Relaxed structures: R-3c MgCO3(10-14) on R-3c Ga2O3(10-11)

2 cells of MgCO3(10-14) on 3 of Ga2O3(10-11), with [3-2-1-1] along [2-31-1]; the film is strained by +3.0% and +1.7% in the plane and −0.9% along its normal. The learned potential PET-MAD placed the film on the substrate, for up to three pairs of terminations. DFT then relaxed up to 6 Å on each side of the interface, with the rest of the substrate held and the rest of the film rigid, and the same atoms of each slab alone.

The strained slab of R-3c MgCO3(10-14) alone (28 C, 28 Mg and 84 O atoms), relaxed in r2SCAN+rVV10:
140
Lattice="-7.4782 -4.6996 0 7.4782 -4.6996 0 0 0 30.72" pbc="T T F"
O 3.445 -7.169 6.585
O -0.294 -5.712 6.586
O 3.445 -2.468 6.586
O -0.291 -1.012 6.586
O 0.569 -7.693 7.167
C -3.184 -6.488 7.219
C 4.293 -6.489 7.22
C 0.552 -6.391 7.225
O -3.173 -5.186 7.165
O 4.306 -5.187 7.165
O 0.57 -2.995 7.167
C 0.556 -1.692 7.221
Mg -5.032 -4.05 7.387
Mg -1.294 -4.13 7.382
Mg 2.446 -4.052 7.385
Mg 6.185 -4.131 7.383
O -2.293 -7.088 7.978
O 1.443 -5.792 7.983
O -2.294 -2.389 7.979
O 1.446 -1.093 7.982
O -0.983 -4.754 9.281
O 6.496 -4.753 9.283
O -4.711 -3.427 9.287
O 2.765 -3.429 9.286
C -0.134 -8.794 9.993
O -0.126 -7.51 9.959
Mg -2.008 -6.458 9.953
Mg 1.73 -6.423 9.958
O -3.863 -5.374 9.97
O 3.615 -5.372 9.968
C -3.871 -4.09 10.002
C -0.138 -4.095 9.996
C 3.611 -4.089 9.998
O -0.126 -2.81 9.959
Mg -2.009 -1.759 9.953
Mg 1.73 -1.724 9.957
O -6.779 -4.737 10.731
O 0.699 -4.735 10.73
O -3.025 -3.449 10.728
O 4.455 -3.449 10.728
O 2.089 -7.108 11.905
O -1.714 -5.804 11.919
O 2.089 -2.408 11.905
O -1.714 -1.105 11.919
Mg 1.002 -8.759 12.673
O -0.796 -7.685 12.683
C -4.608 -6.416 12.668
C -0.859 -6.406 12.675
C 2.87 -6.416 12.668
O -4.677 -5.134 12.667
O 2.801 -5.134 12.667
Mg -2.737 -4.061 12.674
Mg 1.002 -4.06 12.673
Mg 4.741 -4.061 12.674
O -0.796 -2.985 12.683
C -0.859 -1.706 12.675
O -3.756 -7.016 13.428
O 3.722 -7.016 13.428
O -0.081 -5.718 13.439
O -0.081 -1.018 13.439
O 1.313 -8.154 14.607
O -2.362 -4.758 14.594
O 5.116 -4.758 14.594
O 1.313 -3.455 14.607
O -1.65 -7.484 15.355
Mg -3.45 -6.41 15.362
Mg 0.29 -6.411 15.363
Mg 4.029 -6.41 15.362
O -5.248 -5.335 15.371
O 2.231 -5.335 15.371
C -5.311 -4.056 15.364
C -1.582 -4.066 15.357
C 2.167 -4.056 15.364
C 5.896 -4.066 15.357
O -1.651 -2.784 15.355
Mg 0.29 -1.711 15.363
O -0.73 -4.666 16.116
O 6.749 -4.666 16.116
O -4.532 -3.368 16.127
O 2.946 -3.368 16.127
O 0.664 -7.108 17.282
O -3.139 -5.804 17.296
O 4.339 -5.804 17.296
O 0.664 -2.408 17.282
C 1.445 -6.416 18.045
O -6.102 -5.134 18.044
O 1.376 -5.134 18.044
C 1.445 -1.716 18.045
Mg -0.423 -8.759 18.05
O -2.221 -7.685 18.06
C -2.284 -6.406 18.052
Mg -4.162 -4.061 18.051
Mg -0.423 -4.06 18.05
Mg 3.316 -4.061 18.051
O -2.221 -2.985 18.06
C -2.284 -1.706 18.052
O 2.297 -7.016 18.804
O -1.506 -5.718 18.816
O 2.297 -2.316 18.804
O -1.506 -1.018 18.816
O -0.12 -8.086 19.993
O -3.879 -4.671 19.997
O 3.6 -4.671 19.997
O -0.119 -3.387 19.993
C 0.712 -8.726 20.733
C -3.036 -4.032 20.728
C 0.712 -4.026 20.733
C 4.442 -4.032 20.728
O -3.037 -7.449 20.759
Mg -1.155 -6.398 20.769
Mg 2.582 -6.362 20.774
O 0.703 -5.31 20.772
O -3.037 -2.749 20.759
Mg -1.155 -1.698 20.769
Mg 2.582 -1.663 20.774
O 0.703 -0.61 20.772
O 1.56 -8.069 21.444
O -2.189 -4.691 21.438
O 5.289 -4.691 21.438
O 1.56 -3.369 21.444
O -0.87 -7.022 22.743
O -4.607 -5.738 22.747
O 2.871 -5.738 22.747
O -0.87 -2.322 22.743
Mg -1.866 -4.073 23.34
Mg 5.613 -4.073 23.34
Mg -5.603 -3.988 23.345
Mg 1.875 -3.988 23.345
C 0.021 -6.426 23.503
C -3.715 -6.335 23.504
C 3.764 -6.335 23.504
C 0.021 -1.726 23.503
O 0.01 -5.124 23.561
O -3.727 -2.937 23.561
O 3.751 -2.937 23.561
O 0.01 -0.424 23.561
O 0.862 -7.107 24.143
O -2.871 -5.654 24.142
O 4.607 -5.654 24.142
O 0.862 -2.408 24.143
